Relaxed crystal structures

FePd3 (P63/mmc), relaxed in r2SCAN:
{"group": "P6_3/mmc", "cell": {"a": 5.475, "c": 8.876}, "sites": [["Fe", "2a", 0, 0, 0], ["Fe", "2c", "1/3", "2/3", 0.25], ["Pd", "6g", 0.5, 0, 0], ["Pd", "6h", 0.8353, 0.6706, 0.25]]}

FePd7 (P63/mmc), relaxed in r2SCAN:
{"group": "P6_3/mmc", "cell": {"a": 5.509, "c": 8.95}, "sites": [["Fe", "2a", 0, 0, 0], ["Pd", "2c", "1/3", "2/3", 0.25], ["Pd", "6g", 0.5, 0, 0], ["Pd", "6h", 0.8353, 0.6706, 0.25]]}
